Relaxed structures: I41/amd YSi2(001) on P4/nmm LaCuOSe(101)

5 cells of YSi2(001) on 2 of LaCuOSe(101), with [010] along [010]; the film is strained by +2.3% and −2.5% in the plane and +0.4% along its normal. The learned potential PET-MAD placed the film on the substrate, for up to three pairs of terminations. DFT then relaxed up to 6 Å on each side of the interface, with the rest of the substrate held and the rest of the film rigid, and the same atoms of each slab alone.

The interface (20 Cu, 20 La, 20 O, 20 Se, 40 Si and 20 Y atoms), relaxed in r2SCAN+rVV10:
140
Lattice="4.0426 0 0 0 19.2742 0 0 0 46.08" pbc="T T F"
Se 0.004 3.301 6.874
Se 0.004 12.938 6.874
O 4.041 6.851 7.491
O 4.041 16.488 7.491
Cu 2.025 2.529 7.819
Cu 2.025 12.166 7.819
La 2.013 5.767 7.917
La 2.013 15.404 7.917
La 4.04 8.778 8.789
La 4.04 18.415 8.789
O 2.02 7.721 9.256
O 2.02 17.358 9.256
Cu 0.005 2.937 9.36
Cu 0.005 12.574 9.36
Se 2.027 1.472 9.982
Se 2.027 11.109 9.982
Se 0 5.095 10.516
Se 0 14.732 10.516
Cu 2.02 3.709 11.109
O 0 8.502 11.109
Cu 2.02 13.347 11.109
O 0 18.139 11.109
La 2.021 7.404 11.656
La 2.021 17.041 11.656
La 0 0.853 12.439
La 0 10.49 12.439
Cu 0 4.55 12.957
O 2.021 9.368 12.957
Cu 0 14.187 12.957
O 2.021 19.006 12.957
Se 2.021 3.215 13.574
Se 2.021 12.852 13.574
Se 0 6.732 14.175
Se 0 16.369 14.175
O 0 0.579 14.792
Cu 2.021 5.398 14.792
O 0 10.216 14.792
Cu 2.021 15.035 14.792
La 2.021 9.095 15.31
La 2.021 18.732 15.31
La 0 2.549 16.108
La 0 12.186 16.108
O 2.021 1.427 16.627
Cu 0 6.246 16.627
O 2.021 11.064 16.627
Cu 0 15.883 16.627
Se 2.021 4.911 17.243
Se 2.021 14.548 17.243
Se 0 8.428 17.845
Se 0 18.065 17.845
O 0 2.275 18.462
Cu 2.021 7.093 18.462
O 0 11.912 18.462
Cu 2.021 16.731 18.462
La 2.021 1.153 18.98
La 2.021 10.79 18.98
La 4.041 4.187 19.875
La 4.041 13.781 19.858
Cu 4.039 7.865 20.204
Cu 0 17.571 20.289
O 2.019 12.69 20.412
O 2.019 3.138 20.493
Se 2.018 6.504 20.869
Se 2.02 16.108 20.865
Se 4.04 10.096 21.267
Se 0 0.569 21.545
Cu 2.018 8.784 21.632
Cu 2.022 18.468 21.707
O 4.039 13.336 22.308
O 4.039 4.197 22.377
La 2.017 12.147 22.743
La 2.018 3.15 22.94
La 4.038 6.427 23.359
La 4.036 15.28 23.506
Cu 4.034 18.97 23.937
Se 2.014 9.159 23.997
Se 2.013 17.561 23.981
O 2.016 5.498 24.164
O 2.015 14.075 24.267
Cu 4.035 9.519 25.207
Si 4.033 1.009 25.783
Si 4.035 3.29 25.852
Si 4.035 11.636 26.159
Y 2.014 5.432 26.361
Si 4.035 7.546 26.448
Y 2.014 13.794 26.392
Si 4.035 15.895 26.52
Y 2.013 17.969 26.675
Y 2.013 9.615 27.338
Y 2.012 2.072 27.705
Si 4.033 4.039 28.295
Si 4.034 0.104 28.393
Si 4.032 11.682 28.477
Si 4.033 7.739 28.707
Si 4.028 15.542 28.732
Si 4.034 2.089 29.785
Si 4.034 9.761 29.838
Si 4.034 5.785 29.904
Si 4.035 13.556 29.887
Si 4.034 17.52 29.904
Y 2.012 0.139 31.034
Y 2.012 3.922 31.024
Y 2.012 7.814 31.093
Y 2.013 11.623 31.061
Y 2.012 15.513 31.108
Si 4.033 2.016 32.209
Si 4.033 5.87 32.209
Si 4.033 9.725 32.209
Si 4.033 13.58 32.209
Si 4.033 17.435 32.209
Si 2.012 2.016 33.409
Si 2.012 5.871 33.409
Si 2.012 9.726 33.409
Si 2.012 13.581 33.409
Si 2.012 17.436 33.409
Y 4.033 0.087 34.559
Y 4.033 3.942 34.559
Y 4.033 7.797 34.559
Y 4.033 11.652 34.559
Y 4.033 15.507 34.559
Si 2.014 2.014 35.72
Si 2.014 5.869 35.72
Si 2.014 9.723 35.72
Si 2.014 13.578 35.72
Si 2.014 17.433 35.72
Si 2.015 0.087 37.017
Si 2.015 3.942 37.017
Si 2.015 7.797 37.017
Si 2.015 11.652 37.017
Si 2.015 15.507 37.017
Y 4.038 2.014 38.178
Y 4.038 5.869 38.178
Y 4.038 9.724 38.178
Y 4.038 13.579 38.178
Y 4.038 17.434 38.178
Si 2.015 0.083 39.304
Si 2.015 3.938 39.304
Si 2.015 7.793 39.304
Si 2.015 11.647 39.304
Si 2.015 15.502 39.304

The strained slab of I41/amd YSi2(001) alone (40 Si and 20 Y atoms), relaxed in r2SCAN+rVV10:
60
Lattice="4.0426 0 0 0 19.2742 0 0 0 26.88" pbc="T T F"
Si 4.027 0.096 6.96
Si 4.027 3.951 6.96
Si 4.027 7.805 6.96
Si 4.027 11.66 6.96
Si 4.027 15.515 6.96
Y 2.005 2.025 8.102
Y 2.005 5.879 8.104
Y 2.005 9.734 8.102
Y 2.005 13.589 8.103
Y 2.005 17.444 8.102
Si 4.025 0.097 9.238
Si 4.025 3.952 9.238
Si 4.025 7.807 9.238
Si 4.025 11.662 9.238
Si 4.025 15.517 9.238
Si 4.028 2.025 10.525
Si 4.028 5.88 10.525
Si 4.028 9.734 10.525
Si 4.028 13.589 10.525
Si 4.028 17.444 10.525
Y 2.007 0.098 11.701
Y 2.007 3.953 11.701
Y 2.007 7.808 11.701
Y 2.007 11.663 11.701
Y 2.007 15.518 11.701
Si 4.028 2.026 12.837
Si 4.028 5.881 12.837
Si 4.028 9.736 12.837
Si 4.028 13.591 12.837
Si 4.028 17.445 12.837
Si 2.006 2.027 14.036
Si 2.006 5.882 14.036
Si 2.006 9.736 14.036
Si 2.006 13.591 14.036
Si 2.006 17.446 14.036
Y 4.027 0.098 15.186
Y 4.027 3.953 15.186
Y 4.027 7.807 15.186
Y 4.027 11.662 15.186
Y 4.027 15.517 15.186
Si 2.009 2.024 16.347
Si 2.009 5.879 16.347
Si 2.009 9.734 16.347
Si 2.009 13.589 16.347
Si 2.009 17.444 16.347
Si 2.01 0.098 17.644
Si 2.01 3.953 17.644
Si 2.01 7.807 17.644
Si 2.01 11.662 17.644
Si 2.01 15.517 17.644
Y 4.032 2.025 18.805
Y 4.032 5.88 18.805
Y 4.032 9.735 18.805
Y 4.032 13.589 18.805
Y 4.032 17.444 18.805
Si 2.009 0.093 19.931
Si 2.009 3.948 19.931
Si 2.009 7.803 19.931
Si 2.009 11.658 19.931
Si 2.009 15.513 19.931

The interface (20 Cu, 20 La, 20 O, 20 Se, 40 Si and 20 Y atoms), relaxed in r2SCAN+rVV10:
140
Lattice="4.0426 0 0 0 19.2742 0 0 0 46.08" pbc="T T F"
La 0.003 8.889 6.877
La 0.003 18.526 6.877
O 2.025 7.917 7.13
O 2.025 17.554 7.13
Se 2.027 1.628 7.617
Se 2.027 11.265 7.617
Cu 0.007 2.868 7.809
Cu 0.007 12.505 7.809
Se 0.003 5.173 8.369
Se 0.003 14.81 8.369
O 0.003 8.547 9.049
O 0.003 18.184 9.049
Cu 2.025 3.904 9.112
Cu 2.025 13.541 9.112
La 2.022 7.362 9.507
La 2.022 17 9.507
La 0 0.87 10.409
La 0 10.507 10.409
Cu 0.009 4.587 10.792
Cu 0.009 14.224 10.792
O 2.023 9.367 10.862
O 2.023 19.005 10.862
Se 2.027 3.224 11.49
Se 2.027 12.861 11.49
Se 0 6.732 12.087
Se 0 16.369 12.087
O 0 0.579 12.704
Cu 2.021 5.398 12.704
O 0 10.216 12.704
Cu 2.021 15.035 12.704
La 2.021 9.095 13.222
La 2.021 18.732 13.222
La 0 2.549 14.02
La 0 12.186 14.02
O 2.021 1.427 14.538
Cu 0 6.246 14.538
O 2.021 11.064 14.538
Cu 0 15.883 14.538
Se 2.021 4.911 15.155
Se 2.021 14.548 15.155
Se 0 8.428 15.756
Se 0 18.065 15.756
O 0 2.275 16.373
Cu 2.021 7.093 16.373
O 0 11.912 16.373
Cu 2.021 16.731 16.373
La 2.021 1.153 16.892
La 2.021 10.79 16.892
La 0 4.244 17.69
La 0 13.882 17.69
O 2.021 3.123 18.208
Cu 0 7.941 18.208
O 2.021 12.76 18.208
Cu 0 17.578 18.208
Se 2.021 6.607 18.825
Se 2.021 16.244 18.825
Se 0 10.132 19.377
Se 4.042 0.377 19.497
O 0 3.867 20.011
Cu 2.021 8.76 20.114
O 0 13.677 20.08
Cu 2.021 18.354 20.318
La 2.021 2.758 20.521
La 2.021 12.491 20.505
La 0 5.91 21.299
La 4.042 15.601 21.513
O 2.021 4.733 21.747
Cu 4.042 9.297 21.714
Cu 4.041 19.035 21.925
O 2.021 14.419 21.992
Se 2.021 8.108 22.521
Se 2.02 17.876 22.819
Se 4.042 11.614 23.01
Cu 2.02 10.372 23.055
Se 4.041 1.954 23.191
O 4.042 5.474 23.556
La 2.021 4.577 24.024
O 4.041 15.009 24.068
La 2.02 13.654 24.158
Cu 2.02 0.984 24.447
Si 4.041 15.674 25.662
Si 4.041 0.74 25.766
Si 4.042 8.26 26.323
Y 2.019 17.791 26.305
Si 4.042 12.282 26.392
Si 4.042 4.399 26.525
Y 2.02 2.422 27.489
Y 2.02 10.282 27.452
Y 2.02 6.348 27.657
Y 2.02 14.187 27.666
Si 4.04 0.293 28.132
Si 4.041 16.251 28.285
Si 4.041 8.338 28.6
Si 4.041 12.277 28.686
Si 4.042 4.319 28.775
Si 4.042 2.219 29.772
Si 4.042 14.317 29.837
Si 0 6.377 29.895
Si 4.042 10.28 29.87
Si 0 17.975 29.861
Y 2.021 8.335 31.05
Y 2.021 12.219 31.044
Y 2.021 16.079 31.049
Y 2.021 0.579 31.086
Y 2.021 4.416 31.076
Si 0 2.544 32.189
Si 0 6.398 32.189
Si 0 10.253 32.189
Si 0 14.108 32.189
Si 0 17.963 32.189
Si 2.021 2.544 33.388
Si 2.021 6.399 33.388
Si 2.021 10.254 33.388
Si 2.021 14.109 33.388
Si 2.021 17.964 33.388
Y 4.042 0.615 34.538
Y 4.042 4.47 34.538
Y 4.042 8.325 34.538
Y 4.042 12.18 34.538
Y 4.042 16.035 34.538
Si 2.023 2.542 35.699
Si 2.023 6.396 35.699
Si 2.023 10.251 35.699
Si 2.023 14.106 35.699
Si 2.023 17.961 35.699
Si 2.025 0.615 36.996
Si 2.025 4.47 36.996
Si 2.025 8.325 36.996
Si 2.025 12.18 36.996
Si 2.025 16.035 36.996
Y 0.004 2.542 38.157
Y 0.004 6.397 38.157
Y 0.004 10.252 38.157
Y 0.004 14.107 38.157
Y 0.004 17.962 38.157
Si 2.024 0.611 39.284
Si 2.024 4.466 39.284
Si 2.024 8.32 39.284
Si 2.024 12.175 39.284
Si 2.024 16.03 39.284
